Relaxed structures from a DFT study of these cases:
- an O vacancy near the interface of amorphous SiO2 on amorphous InGaZnO4
- an O vacancy with added H near the interface of amorphous SiO2 on amorphous InGaZnO4

They can include metastable forms and reference structures, such as a clean host or a free molecule. Learned potentials proposed many of the starting structures, and made any amorphous part.

A periodic cell (Ga20HIn20O149Si35Zn20, charge +1), relaxed in r2SCAN:
245
Lattice="11 0 0 0 11 0 0 0 26.3236" pbc="T T T"
Si 9.325 10.08 0.174
O 7.629 9.932 0.307
O 4.681 10.236 0.387
O 6.696 1.82 0.464
O 1.59 7.426 0.53
O 9.768 0.529 0.624
O 4.637 3.691 0.601
Zn 0.47 5.757 0.565
Zn 8.826 2.14 0.698
O 2.129 2.494 0.739
O 1.941 10.353 0.774
Ga 6.31 0.097 0.896
In 5.431 5.735 0.909
O 9.567 5.971 0.999
O 10.034 8.97 1.148
O 6.674 7.404 1.173
In 8.666 7.517 1.923
Ga 0.906 8.701 1.877
Zn 2.937 3.908 1.975
In 1.658 0.961 2.093
O 9.004 3.264 2.248
O 1.055 4.745 2.213
Zn 4.544 9.429 2.6
O 4.306 5.447 2.666
O 6.094 10.869 2.733
O 2.683 8.494 2.822
Ga 10.659 3.661 2.888
O 3.41 0.001 3.144
O 6.068 2.98 3.103
O 10.953 7.469 3.093
O 0.658 10.221 3.167
O 0.368 2.02 3.299
O 3.076 2.638 3.473
In 4.852 1.433 3.622
Zn 7.874 2.53 3.606
O 8.178 8.561 3.648
Zn 3.648 7.035 3.688
Ga 5.576 4.608 3.777
O 7.049 5.686 3.934
Zn 0.811 5.929 3.938
Ga 2.235 9.903 4.127
Zn 7.409 10.256 4.143
O 5.122 8.319 4.216
O 8.502 0.858 4.36
O 10.384 4.553 4.541
In 10.626 0.641 4.678
Zn 6.83 7.45 4.835
In 9.974 8.252 4.777
O 2.465 6.155 4.931
Ga 2.624 2.156 5.219
O 1.758 0.522 5.334
O 4.803 4.506 5.436
In 8.428 4.997 5.419
O 7.381 3.161 5.607
O 4.394 1.626 5.69
O 2.652 8.987 5.666
O 10.505 9.905 5.837
O 8.601 7.026 5.856
O 0.181 7.035 6.073
Zn 4.759 8.954 6.069
O 7.093 10.232 6.127
O 1.946 3.551 6.257
Ga 3.214 4.988 6.263
O 10.22 1.9 6.358
Zn 10.927 3.717 6.383
In 8.103 1.258 6.521
Ga 1.872 7.517 6.524
Ga 5.763 3.548 6.743
O 6.106 7.744 6.89
In 1.993 10.496 7.23
O 9.488 4.852 7.312
Ga 4.566 0.927 7.535
O 2.954 6.348 7.46
Ga 9.952 6.746 7.48
Ga 7.397 8.962 7.502
O 4.241 10.115 7.532
O 6.188 1.808 7.575
O 6.68 4.94 7.643
Zn 10.028 9.971 7.729
O 4.094 3.88 7.85
O 2.801 1.335 7.919
H 8.679 10.934 7.938
O 9.08 8.298 8.137
O 1.59 8.638 8.144
Zn 10.434 1.728 8.434
Ga 2.437 3.051 8.38
O 0.422 0.065 8.516
O 8.542 2.289 8.479
Zn 5.765 6.611 8.455
Ga 8.012 4.072 8.616
O 0.602 3.365 8.673
O 0.279 6.324 8.805
O 6.835 9.411 9.24
In 2.29 6.996 9.409
Ga 6.722 1.522 9.451
O 4.356 7.65 9.488
O 4.963 0.762 9.631
Ga 10.793 4.771 9.619
In 4.742 9.639 9.699
Zn 4.807 4.096 9.809
O 6.603 3.356 9.903
O 8.964 4.91 9.959
Zn 0.959 9.69 10.015
O 3.099 3.02 10.182
O 6.343 6.243 10.419
O 3.524 5.545 10.541
In 8.327 9.674 10.691
O 2.858 10.152 10.719
O 7.646 0.75 10.829
O 10.287 10.357 10.791
In 3.177 1.149 11.018
O 1.414 8.033 11.09
Ga 7.962 5.886 11.226
O 0.567 4.999 11.284
Ga 4.786 6.744 11.32
O 9.796 2.529 11.378
Zn 2.378 4.268 11.494
O 9.025 7.326 11.599
Ga 10.586 0.903 11.798
In 7.764 2.713 11.796
O 1.289 1.6 11.957
O 4.757 8.52 12.021
O 5.719 2.498 12.313
In 0.154 6.918 12.339
Zn 10.615 3.842 12.585
O 7.594 4.681 12.565
O 7.532 9.484 12.611
In 2.712 8.938 12.747
O 3.629 1.119 13.082
O 4.575 5.737 13.052
O 9.928 0.052 13.362
O 2.468 4.165 13.418
O 2.195 6.867 13.377
Zn 8.522 7.987 13.446
Zn 7.928 0.21 13.523
Si 5.147 1.55 13.533
Ga 5.765 9.224 13.492
O 10.25 5.499 13.621
O 5.964 0.139 13.656
O 10.411 8.404 13.671
O 1.37 10.181 13.739
O 8.225 2.098 13.932
In 5.976 4.252 13.901
Si 3.121 5.62 13.877
In 1.9 2.031 13.995
O 10.856 2.678 14.116
Si 10.835 9.899 14.126
O 6.74 7.855 14.374
O 4.097 9.225 14.499
O 5.16 2.555 14.77
Si 9.45 2.541 14.933
Si 9.76 5.45 15.169
O 8.684 6.659 15.414
O 9.056 4.025 15.47
O 6.34 5.397 15.494
O 3.425 5.615 15.462
Si 7.043 6.801 15.603
O 10.353 10.041 15.675
O 2.134 2.057 15.966
O 0.039 5.629 16.128
Si 4.058 9.705 16.074
O 9.68 1.545 16.179
O 5.384 10.597 16.29
O 2.744 10.546 16.47
O 7.893 10.731 16.537
Si 9.491 0.005 16.647
Si 3.608 5.107 17
O 6.651 7.476 17.015
Si 2.483 1.025 17.128
O 4.428 3.738 17.059
O 4.192 8.465 17.089
Si 6.509 0.173 17.279
O 6.329 1.778 17.414
O 2.111 4.943 17.623
Si 0.582 5.471 17.631
Si 4.98 2.526 17.946
O 4.476 6.112 17.934
Si 5.257 7.515 17.85
O 3.8 1.42 18.005
O 1.279 0.965 18.203
O 9.967 10.747 18.159
O 0.538 6.953 18.295
O 10.615 4.491 18.495
O 6.42 10.542 18.774
Si 10.945 0.692 19.04
O 10.073 2.03 19.31
O 5.714 8.065 19.314
O 5.358 3.087 19.428
O 2.57 8.035 19.636
Si 1.107 7.342 19.742
Si 10.361 3.537 19.775
Si 5.819 9.58 19.918
O 4.286 9.924 20.336
O 0.327 0.004 20.443
O 3.143 4.075 20.432
O 0.125 8.378 20.506
O 1.26 5.999 20.621
O 0.682 3.463 20.699
Si 4.717 3.856 20.676
O 9.138 4.081 20.72
O 5.331 5.346 20.897
Si 3.304 8.769 20.887
Si 1.772 4.557 21.106
Si 0.594 9.697 21.336
O 6.644 9.696 21.302
O 4.061 7.622 21.771
O 2.152 9.504 21.752
O 4.939 3.007 22.039
Si 5.04 6.381 22.102
Si 8.826 3.921 22.297
O 6.488 6.957 22.506
O 7.521 3.017 22.559
O 1.936 4.663 22.708
O 10.797 9.836 22.718
O 6.027 0.807 22.841
Si 6.704 10.34 22.803
O 8.911 8.027 22.919
Si 6.084 2.401 22.998
O 10.143 3.346 23.039
O 8.566 5.373 23.051
O 8.289 10.593 23.077
Si 7.884 6.845 23.265
O 4.396 5.52 23.351
Si 9.412 9.499 23.425
Si 2.945 5.008 23.9
O 6.06 9.413 23.954
O 5.763 2.804 24.545
Si 10.586 3.346 24.6
O 2.385 6.293 24.739
O 0.773 2.264 24.815
O 2.994 3.644 24.802
O 7.619 6.868 24.881
O 9.661 9.531 25.016
O 2.914 9.041 25.128
O 3.054 0.87 25.232
O 10.924 4.84 25.19
Si 2.273 2.323 25.445
O 9.168 3.07 25.385
In 8.725 5.178 25.649
Si 2.793 7.513 25.722
In 6.247 8.382 25.671
Si 3.138 10.413 25.992
Si 5.934 3.134 26.114
O 4.35 7.218 26.19
O 6.886 4.464 26.318

A periodic cell (Ga20HIn20O149Si35Zn20, charge +3), relaxed in r2SCAN:
245
Lattice="11 0 0 0 11 0 0 0 26.3236" pbc="T T T"
Si 9.336 10.063 0.164
O 7.668 10.011 0.306
O 6.672 1.812 0.45
O 4.661 10.232 0.408
Zn 0.454 5.729 0.479
O 1.598 7.382 0.53
O 9.873 0.536 0.635
Zn 8.719 2.131 0.599
O 4.57 3.641 0.612
O 1.931 2.398 0.676
O 1.887 10.276 0.756
Ga 6.279 0.09 0.91
In 5.414 5.739 0.901
O 9.55 5.962 0.956
O 6.657 7.444 1.159
O 10.029 8.977 1.158
In 0.81 0.833 1.589
Zn 2.86 3.714 1.885
In 8.644 7.501 1.897
Ga 0.941 8.634 1.871
O 1.048 4.722 2.144
O 9.02 3.216 2.153
O 4.326 5.515 2.651
Zn 4.603 9.467 2.683
Ga 10.647 3.663 2.825
O 2.655 8.533 2.833
O 6.168 10.903 2.758
O 6.072 3.02 3.081
O 10.939 7.45 3.073
O 0.587 10.238 3.131
O 0.386 2.023 3.231
O 3.536 10.996 3.243
Zn 7.861 2.541 3.509
In 4.843 1.493 3.615
O 3.229 2.893 3.586
Zn 3.633 7.057 3.625
O 8.167 8.554 3.655
Ga 5.527 4.632 3.764
Zn 0.847 5.9 3.812
O 7.047 5.692 3.902
Ga 2.223 10.03 4.045
Zn 7.507 10.289 4.14
O 8.546 0.909 4.303
O 5.116 8.311 4.261
O 10.368 4.564 4.474
In 10.66 0.66 4.668
Zn 6.817 7.438 4.822
In 9.968 8.242 4.751
O 2.429 6.193 4.908
Ga 2.629 2.241 5.179
O 1.759 0.61 5.338
In 8.405 4.994 5.37
O 4.837 4.642 5.468
O 7.344 3.176 5.567
O 2.585 9.065 5.629
O 4.4 1.756 5.752
O 10.522 9.904 5.816
O 8.594 7.011 5.881
O 0.148 7.064 6.089
Zn 4.66 8.889 6.082
O 10.24 1.938 6.318
O 1.94 3.599 6.286
Zn 10.952 3.767 6.272
Ga 3.216 5.03 6.26
O 7.47 10.319 6.286
In 8.119 1.368 6.436
Ga 1.871 7.518 6.371
Ga 5.721 3.537 6.711
O 6.125 7.803 6.897
In 2.017 10.561 7.195
O 9.487 4.777 7.265
O 2.987 6.466 7.399
Ga 4.557 0.959 7.543
Ga 9.916 6.654 7.455
Ga 7.466 8.933 7.537
O 4.238 10.136 7.504
O 6.199 1.804 7.575
O 6.681 4.895 7.654
Zn 10.502 9.462 7.695
O 4.08 3.939 7.865
O 2.785 1.336 8.011
O 1.462 8.717 8.11
O 9.122 8.252 8.181
Zn 10.506 1.793 8.32
O 8.564 2.164 8.432
Ga 2.467 3.082 8.425
Zn 5.743 6.588 8.405
O 0.293 0.039 8.537
Ga 8.011 3.993 8.604
O 0.638 3.353 8.757
O 0.289 6.292 8.764
O 6.891 9.4 9.267
Ga 6.749 1.457 9.43
In 2.271 7.005 9.353
O 4.348 7.672 9.461
O 4.983 0.743 9.621
Ga 10.796 4.771 9.635
In 4.779 9.64 9.684
Zn 4.881 4.139 9.82
O 6.663 3.285 9.903
O 8.956 4.921 9.903
H 10.283 10.897 9.904
Zn 1.129 9.724 10.065
O 3.185 3.053 10.213
O 6.25 6.113 10.383
O 3.451 5.595 10.532
O 7.685 0.662 10.787
O 2.917 10.188 10.762
O 10.292 10.48 10.796
In 8.239 9.556 10.87
In 3.272 1.192 11.064
O 1.418 8.052 11.067
Ga 7.908 5.849 11.183
O 0.542 5.027 11.306
Ga 4.744 6.747 11.309
O 9.763 2.553 11.395
Zn 2.361 4.276 11.49
O 8.877 7.378 11.559
In 7.725 2.605 11.827
Ga 10.632 1.062 12.027
O 1.35 1.665 11.97
O 4.803 8.52 12.02
O 5.678 2.4 12.267
In 0.226 6.924 12.37
O 7.593 4.629 12.53
Zn 10.509 3.92 12.589
In 2.765 8.962 12.78
O 7.579 9.484 12.817
O 4.582 5.726 13.037
O 3.614 1.074 13.141
O 9.913 0.003 13.363
O 2.457 4.199 13.423
O 2.224 6.889 13.374
Zn 8.507 7.87 13.522
Si 5.139 1.518 13.55
O 10.205 5.554 13.616
O 10.394 8.378 13.638
Ga 5.772 9.185 13.556
O 5.95 0.115 13.707
O 1.352 10.149 13.704
Zn 7.913 0.164 13.838
In 5.989 4.263 13.902
Si 3.143 5.635 13.888
In 1.955 2.127 14.029
O 8.22 2.081 13.974
O 10.833 2.626 14.021
Si 10.834 9.859 14.132
O 6.667 7.728 14.364
O 4.098 9.193 14.525
O 5.159 2.576 14.742
Si 9.472 2.538 14.938
Si 9.768 5.476 15.188
O 8.668 6.666 15.427
O 9.118 4.025 15.47
O 3.458 5.624 15.464
O 6.389 5.307 15.55
Si 7.014 6.748 15.639
O 10.34 9.998 15.674
O 2.089 2.08 15.998
O 0.063 5.68 16.106
Si 4.045 9.696 16.102
O 9.748 1.526 16.156
O 5.388 10.569 16.297
O 2.736 10.563 16.439
O 7.891 10.78 16.44
Si 9.503 10.997 16.641
Si 3.606 5.099 17.011
O 6.618 7.465 17.019
Si 2.461 1.025 17.139
O 4.413 3.723 17.053
O 4.166 8.465 17.124
Si 6.513 0.169 17.273
O 6.311 1.767 17.414
O 2.101 4.941 17.602
Si 0.585 5.501 17.625
O 4.468 6.101 17.95
Si 5.236 7.51 17.88
O 3.784 1.411 18.006
Si 4.964 2.519 17.957
O 1.253 0.924 18.2
O 9.924 10.749 18.162
O 0.562 6.981 18.282
O 10.585 4.529 18.456
O 6.479 10.507 18.752
Si 10.909 0.706 19.04
O 10.049 2.06 19.253
O 5.722 8.056 19.331
O 5.34 3.089 19.432
O 2.588 8.056 19.633
Si 10.322 3.567 19.733
Si 1.122 7.368 19.736
Si 5.848 9.578 19.919
O 4.317 9.94 20.325
O 3.11 4.073 20.403
O 0.267 0.041 20.457
O 0.137 8.409 20.485
O 1.261 6.023 20.615
O 0.638 3.494 20.66
Si 4.681 3.862 20.671
O 9.086 4.101 20.669
O 5.291 5.353 20.899
Si 3.313 8.802 20.881
Si 1.744 4.565 21.082
Si 0.593 9.728 21.322
O 6.671 9.701 21.303
O 2.159 9.565 21.72
O 4.045 7.65 21.785
O 4.88 3.01 22.038
Si 5.007 6.391 22.104
Si 8.777 3.941 22.245
O 7.461 3.061 22.535
O 6.457 6.962 22.519
O 1.904 4.638 22.689
O 10.805 9.831 22.715
O 6.022 0.82 22.817
Si 6.711 10.361 22.797
O 8.887 8.046 22.938
Si 6.041 2.413 22.98
O 10.092 3.336 22.968
O 8.552 5.386 23.03
O 8.293 10.618 23.093
O 4.356 5.519 23.349
Si 7.863 6.853 23.257
Si 9.415 9.515 23.413
Si 2.909 4.985 23.882
O 6.062 9.447 23.961
O 5.716 2.792 24.538
Si 10.538 3.311 24.519
O 0.715 2.208 24.719
O 2.341 6.259 24.74
O 2.937 3.616 24.795
O 7.6 6.857 24.878
O 9.697 9.574 25.009
O 10.874 4.789 25.149
O 2.92 9.016 25.132
O 3.005 0.834 25.229
O 9.116 3.024 25.308
Si 2.204 2.282 25.384
In 8.684 5.148 25.613
In 6.218 8.373 25.64
Si 2.789 7.482 25.702
Si 3.12 10.389 26.004
Si 5.869 3.119 26.105
O 4.351 7.185 26.144
O 6.832 4.445 26.319

A periodic cell (Ga20HIn20O149Si35Zn20, charge +3), relaxed in r2SCAN:
245
Lattice="11 0 0 0 11 0 0 0 26.3236" pbc="T T T"
Si 9.317 10.042 0.155
O 7.646 10.01 0.264
O 4.636 10.212 0.298
O 6.656 1.832 0.39
Zn 0.445 5.675 0.491
O 1.579 7.346 0.535
Zn 8.703 2.134 0.605
O 4.553 3.645 0.598
Ga 6.214 0.108 0.747
O 9.841 0.514 0.661
O 1.916 2.359 0.671
O 1.878 10.248 0.755
In 5.389 5.743 0.892
O 9.534 5.903 0.943
O 6.628 7.454 1.157
O 9.989 8.958 1.167
In 0.791 0.792 1.593
Zn 2.851 3.674 1.889
In 8.633 7.437 1.87
Ga 0.958 8.591 1.888
O 9.022 3.167 2.187
O 1.041 4.676 2.157
O 6.162 10.912 2.599
O 4.345 5.49 2.658
Zn 4.674 9.411 2.721
O 2.693 8.502 2.821
Ga 10.655 3.612 2.857
O 6.089 3.006 3.079
O 10.95 7.405 3.069
O 0.361 1.953 3.246
O 0.611 10.182 3.159
O 3.61 10.938 3.26
Zn 7.742 10.357 3.536
In 4.852 1.488 3.603
Zn 7.876 2.554 3.574
O 3.201 2.828 3.586
Zn 3.638 7.02 3.637
O 8.199 8.557 3.601
Ga 5.576 4.636 3.756
O 7.096 5.694 3.881
Zn 0.841 5.854 3.858
Ga 2.272 9.996 4.046
O 5.151 8.25 4.291
O 8.524 0.852 4.368
O 10.389 4.501 4.508
In 10.707 0.61 4.729
In 9.996 8.223 4.747
Zn 6.868 7.456 4.825
O 2.451 6.144 4.909
Ga 2.665 2.199 5.22
O 1.804 0.552 5.354
In 8.441 5.015 5.378
O 7.399 3.179 5.549
O 4.873 4.614 5.454
O 2.639 9.017 5.614
O 4.449 1.747 5.758
O 8.595 7.041 5.857
O 10.379 9.885 5.864
O 0.178 6.989 6.038
Zn 4.651 8.771 6.13
O 1.971 3.574 6.309
Ga 3.258 5.008 6.265
O 10.291 1.877 6.376
Zn 10.975 3.713 6.363
Ga 1.895 7.481 6.392
In 8.21 1.441 6.488
Ga 5.744 3.526 6.716
O 7.504 10.35 6.75
H 6.551 10.518 6.823
O 6.173 7.788 6.974
In 2.126 10.499 7.233
O 9.501 4.768 7.257
O 3.106 6.468 7.382
Ga 10.03 6.594 7.472
O 4.365 10.143 7.479
Ga 4.586 0.983 7.607
O 6.256 1.8 7.569
O 6.708 4.891 7.636
Ga 7.541 8.714 7.801
Zn 10.563 9.448 7.767
O 4.112 3.911 7.865
O 2.821 1.335 8.001
O 1.491 8.607 7.995
O 9.243 8.146 8.233
Ga 2.466 3.076 8.415
Zn 5.676 6.533 8.435
Zn 10.522 1.647 8.482
O 8.606 2.184 8.487
O 0.459 10.98 8.506
Ga 8.021 4.018 8.641
O 0.622 3.292 8.747
O 0.404 6.175 8.723
In 2.298 7.043 9.36
Ga 6.78 1.489 9.469
O 4.355 7.7 9.473
O 6.96 9.271 9.468
O 5.018 0.74 9.614
Ga 10.823 4.717 9.669
In 4.853 9.637 9.838
O 6.667 3.317 9.904
Zn 4.875 4.122 9.862
O 8.983 4.978 9.893
O 3.166 3.057 10.207
Zn 0.995 9.838 10.205
O 6.276 6.136 10.399
O 3.492 5.595 10.521
O 2.904 10.195 10.76
O 10.299 10.482 10.834
O 7.653 0.714 10.861
O 1.401 8.075 11.041
In 8.389 9.665 10.973
In 3.191 1.199 11.064
Ga 7.937 5.883 11.209
O 0.559 5.038 11.32
Ga 4.768 6.754 11.332
O 9.76 2.6 11.402
Zn 2.382 4.308 11.502
O 8.943 7.37 11.623
Ga 10.573 1.004 11.893
In 7.735 2.644 11.886
O 1.291 1.681 11.963
O 4.812 8.559 12.006
O 5.668 2.485 12.28
In 0.172 6.968 12.347
O 7.587 4.669 12.549
Zn 10.556 3.92 12.617
In 2.742 8.976 12.789
O 7.605 9.519 12.882
O 4.573 5.761 13.045
O 3.597 1.127 13.121
O 9.913 0.105 13.415
O 2.46 4.213 13.427
O 2.209 6.911 13.356
Si 5.12 1.566 13.539
O 10.213 5.577 13.624
Zn 8.522 7.903 13.57
O 10.412 8.444 13.65
Ga 5.781 9.228 13.556
O 5.938 0.163 13.673
O 1.361 10.216 13.707
Zn 7.907 0.209 13.909
In 5.975 4.286 13.916
Si 3.124 5.659 13.886
In 1.898 2.107 14.02
O 8.207 2.136 14.016
O 10.839 2.723 14.108
Si 10.835 9.934 14.132
O 6.627 7.744 14.363
O 4.092 9.223 14.511
O 5.151 2.593 14.756
Si 9.464 2.595 14.978
Si 9.759 5.513 15.188
O 8.652 6.71 15.404
O 9.089 4.081 15.51
O 3.44 5.659 15.464
O 6.376 5.33 15.564
Si 6.995 6.775 15.633
O 10.365 10.056 15.69
O 2.098 2.085 15.988
O 0.047 5.733 16.113
Si 4.042 9.713 16.092
O 9.726 1.578 16.198
O 5.389 10.583 16.28
O 7.891 10.805 16.425
O 2.734 10.571 16.45
Si 9.504 0.036 16.648
O 4.394 3.744 17.044
Si 3.592 5.123 17.004
O 6.619 7.485 17.024
Si 2.456 1.038 17.136
O 4.167 8.48 17.113
Si 6.508 0.187 17.259
O 6.303 1.784 17.404
O 2.088 4.965 17.6
Si 0.575 5.532 17.623
Si 4.954 2.539 17.939
O 4.458 6.118 17.949
Si 5.231 7.525 17.875
O 3.777 1.428 18.006
O 1.242 0.944 18.195
O 9.905 10.774 18.175
O 0.56 7.005 18.295
O 10.573 4.558 18.453
O 6.472 10.522 18.739
Si 10.902 0.729 19.041
O 10.038 2.082 19.258
O 5.711 8.072 19.33
O 5.338 3.117 19.412
O 2.591 8.075 19.644
Si 10.31 3.592 19.725
Si 1.123 7.39 19.745
Si 5.849 9.594 19.911
O 4.324 9.956 20.343
O 3.098 4.097 20.378
O 0.271 0.069 20.459
O 0.139 8.435 20.49
Si 4.668 3.879 20.648
O 1.259 6.05 20.634
O 0.625 3.517 20.653
O 9.076 4.131 20.665
O 5.28 5.366 20.903
Si 3.315 8.82 20.893
Si 1.736 4.581 21.07
O 6.685 9.717 21.291
Si 0.596 9.755 21.322
O 2.16 9.589 21.727
O 4.037 7.662 21.801
O 4.856 3.01 22.007
Si 4.992 6.396 22.112
Si 8.761 3.952 22.235
O 7.436 3.085 22.517
O 6.444 6.962 22.532
O 1.899 4.62 22.679
O 10.8 9.855 22.711
O 6.019 0.831 22.81
Si 6.707 10.37 22.788
O 8.884 8.056 22.927
Si 6.019 2.426 22.952
O 10.066 3.328 22.962
O 8.546 5.392 23.047
O 8.285 10.624 23.111
Si 7.858 6.868 23.256
O 4.34 5.516 23.354
Si 9.415 9.524 23.409
Si 2.895 4.961 23.877
O 6.045 9.457 23.946
O 5.677 2.82 24.503
Si 10.513 3.291 24.511
O 0.68 2.182 24.716
O 2.315 6.221 24.746
O 2.91 3.587 24.787
O 7.605 6.881 24.88
O 9.713 9.568 25.006
O 10.861 4.766 25.142
O 2.852 8.982 25.103
O 2.953 0.804 25.192
O 9.093 3.008 25.303
Si 2.171 2.256 25.373
In 8.672 5.14 25.57
In 6.185 8.363 25.617
Si 2.755 7.456 25.693
Si 3.076 10.359 25.96
Si 5.846 3.143 26.067
O 4.325 7.181 26.127
O 6.809 4.466 26.285

A periodic cell (Ga20HIn20O149Si35Zn20, charge +1), relaxed in r2SCAN:
245
Lattice="11 0 0 0 11 0 0 0 26.3236" pbc="T T T"
Si 9.333 10.044 0.125
O 4.727 10.208 0.09
O 7.638 9.894 0.206
O 6.71 1.811 0.375
O 9.77 0.503 0.527
O 1.533 7.391 0.514
Zn 8.806 2.09 0.592
O 4.64 3.661 0.568
Zn 0.422 5.705 0.585
Ga 6.275 0.08 0.737
O 2.128 2.436 0.727
O 2.066 10.359 0.816
In 5.372 5.716 0.892
O 9.51 5.955 0.96
O 6.555 7.426 1.142
O 10.026 8.964 1.155
In 8.57 7.539 1.754
Ga 0.911 8.639 1.886
Zn 2.965 3.792 1.967
In 1.84 0.936 2.195
O 9.002 3.132 2.198
O 1.016 4.624 2.19
O 6.024 10.708 2.498
O 4.261 5.311 2.647
Zn 4.584 9.309 2.648
O 2.713 8.386 2.813
Ga 10.646 3.502 2.863
O 0.01 7.371 3.076
O 5.975 2.718 3.176
O 0.705 10.146 3.162
O 3.47 10.867 3.308
O 0.419 1.923 3.396
Zn 7.836 2.395 3.512
O 3.086 2.473 3.46
O 8.155 8.501 3.536
Ga 5.505 4.392 3.741
Zn 3.643 6.897 3.691
O 6.984 5.482 3.817
Zn 0.798 5.776 3.879
Zn 7.377 10.215 3.856
In 4.991 1.112 4.027
Ga 2.243 9.762 4.141
O 5.101 8.133 4.235
O 8.519 0.735 4.279
O 10.315 4.425 4.496
Zn 6.803 7.331 4.599
In 10.594 0.45 4.671
In 9.901 8.017 4.702
O 2.427 6.024 4.92
Ga 2.481 2.106 5.171
O 6.125 10.779 5.294
O 1.686 0.435 5.43
O 4.77 4.471 5.432
In 8.338 4.88 5.364
O 7.31 3.043 5.612
O 8.403 6.923 5.698
O 2.693 8.925 5.691
O 10.35 9.679 5.764
O 4.167 1.752 5.907
Zn 4.974 9.211 5.977
O 0.168 6.822 6.053
Zn 10.812 3.465 6.233
O 1.822 3.465 6.327
Ga 3.185 4.88 6.314
In 7.907 1.09 6.427
O 10.082 1.681 6.359
Ga 1.914 7.384 6.374
Ga 5.708 3.511 6.747
H 8.655 7.51 7.103
O 6.319 8.183 7.067
O 9.471 4.625 7.225
In 2.044 10.393 7.284
O 3.028 6.343 7.414
O 6.088 1.818 7.646
O 6.669 4.93 7.608
Ga 10.332 6.242 7.608
Zn 10.42 9.232 7.639
O 4.217 10.141 7.623
Ga 4.441 0.983 7.658
Ga 7.385 9.576 7.678
O 3.988 3.822 7.857
O 9.181 7.722 7.968
O 1.377 8.445 7.992
O 2.684 1.21 8.259
Zn 10.327 1.465 8.363
Ga 2.309 2.992 8.418
Zn 5.954 6.856 8.44
O 0.27 10.769 8.441
O 8.454 2.148 8.504
Ga 7.999 4.013 8.576
O 0.482 3.031 8.858
O 0.546 5.817 8.883
In 2.324 6.973 9.356
Ga 6.739 1.568 9.5
O 4.349 7.734 9.492
O 6.934 9.474 9.499
Zn 4.784 4.153 9.741
O 4.988 0.79 9.763
In 4.768 9.692 9.822
O 6.599 3.417 9.908
Ga 10.773 4.395 9.893
O 8.976 4.96 9.871
Zn 0.913 9.802 10.147
O 3.072 3.115 10.203
O 6.382 6.365 10.366
O 3.574 5.607 10.554
O 2.807 10.211 10.792
O 10.293 10.599 10.852
O 7.658 0.898 10.966
In 3.131 1.229 10.994
O 1.371 8.066 11.001
In 8.359 9.863 10.954
Ga 7.996 5.974 11.155
Ga 4.82 6.83 11.29
O 9.832 2.78 11.412
O 0.58 5.036 11.428
Zn 2.429 4.361 11.538
O 9.027 7.426 11.608
In 7.765 2.851 11.835
Ga 10.584 1.123 11.881
O 1.294 1.762 12.015
O 4.802 8.628 12.012
In 0.151 7.015 12.332
O 5.725 2.645 12.361
O 7.59 4.827 12.545
In 2.723 9.035 12.749
Zn 10.644 3.995 12.779
O 7.597 9.594 12.846
O 3.626 1.21 13.057
O 4.585 5.863 13.063
O 9.922 0.207 13.406
O 2.2 6.983 13.37
Si 5.126 1.655 13.538
O 2.491 4.283 13.468
Zn 8.526 7.982 13.522
Ga 5.777 9.308 13.537
O 10.407 8.53 13.642
O 5.945 0.249 13.672
Zn 7.91 0.349 13.744
O 10.207 5.671 13.685
O 1.369 10.283 13.717
In 5.95 4.347 13.893
Si 3.138 5.747 13.895
In 1.953 2.151 14.03
O 8.236 2.254 13.996
Si 10.834 10.019 14.118
O 10.873 2.77 14.209
O 6.662 7.837 14.355
O 4.09 9.294 14.501
O 5.09 2.652 14.781
Si 9.458 2.666 15.017
Si 9.749 5.594 15.238
O 6.381 5.404 15.532
O 3.443 5.746 15.481
O 8.655 6.791 15.465
O 9.091 4.153 15.556
Si 6.996 6.85 15.619
O 10.373 10.145 15.678
O 2.107 2.151 16.005
Si 4.039 9.771 16.078
O 9.666 1.643 16.241
O 0.045 5.793 16.157
O 5.39 10.629 16.281
O 2.739 10.638 16.452
O 7.895 10.81 16.479
Si 9.496 0.085 16.656
Si 3.599 5.181 17.006
O 6.589 7.55 17.009
Si 2.474 1.101 17.145
O 4.422 3.815 17.055
O 4.14 8.538 17.103
Si 6.511 0.232 17.257
O 6.323 1.835 17.371
O 2.099 4.986 17.606
Si 0.591 5.562 17.651
Si 4.985 2.595 17.925
Si 5.209 7.591 17.866
O 3.803 1.489 18.005
O 4.442 6.183 17.962
O 1.272 1.005 18.219
O 9.943 10.806 18.171
O 0.597 7.034 18.325
O 10.595 4.583 18.482
O 6.442 10.6 18.748
Si 10.929 0.753 19.051
O 10.059 2.1 19.288
O 5.7 8.138 19.315
O 5.397 3.151 19.397
O 2.627 8.131 19.663
Si 10.338 3.612 19.752
Si 1.18 7.405 19.77
Si 5.859 9.649 19.916
O 3.13 4.015 20.376
O 4.347 10.008 20.395
O 0.299 0.06 20.452
O 0.181 8.419 20.534
Si 4.709 3.879 20.647
O 1.364 6.044 20.613
O 0.66 3.527 20.663
O 9.122 4.157 20.702
O 5.24 5.396 20.877
Si 3.344 8.861 20.928
Si 1.795 4.566 21.075
Si 0.614 9.761 21.346
O 6.748 9.754 21.255
O 4.064 7.693 21.816
O 2.179 9.617 21.758
O 4.952 3.022 21.998
Si 5.01 6.414 22.11
Si 8.825 3.958 22.279
O 7.527 3.039 22.516
O 6.488 6.941 22.465
O 1.96 4.63 22.673
O 10.802 9.868 22.716
O 6.056 0.823 22.815
Si 6.734 10.354 22.78
O 8.908 8.034 22.877
Si 6.094 2.418 22.961
O 10.151 3.376 22.995
O 8.555 5.389 23.077
O 8.303 10.598 23.142
Si 7.866 6.873 23.258
O 4.378 5.545 23.36
Si 9.429 9.485 23.424
O 6.045 9.374 23.847
Si 2.926 4.999 23.893
O 5.757 2.836 24.495
Si 10.567 3.351 24.567
O 2.318 6.28 24.698
O 0.74 2.266 24.799
O 2.963 3.641 24.802
O 7.585 6.912 24.868
O 9.726 9.437 25.003
O 2.994 0.854 25.147
O 2.806 9.016 25.081
O 10.899 4.835 25.179
O 9.128 3.071 25.31
Si 2.241 2.303 25.427
In 8.693 5.178 25.584
In 6.126 8.404 25.616
Si 2.718 7.496 25.69
Si 3.128 10.4 25.907
Si 5.936 3.135 26.069
O 4.273 7.193 26.156
O 6.866 4.478 26.293
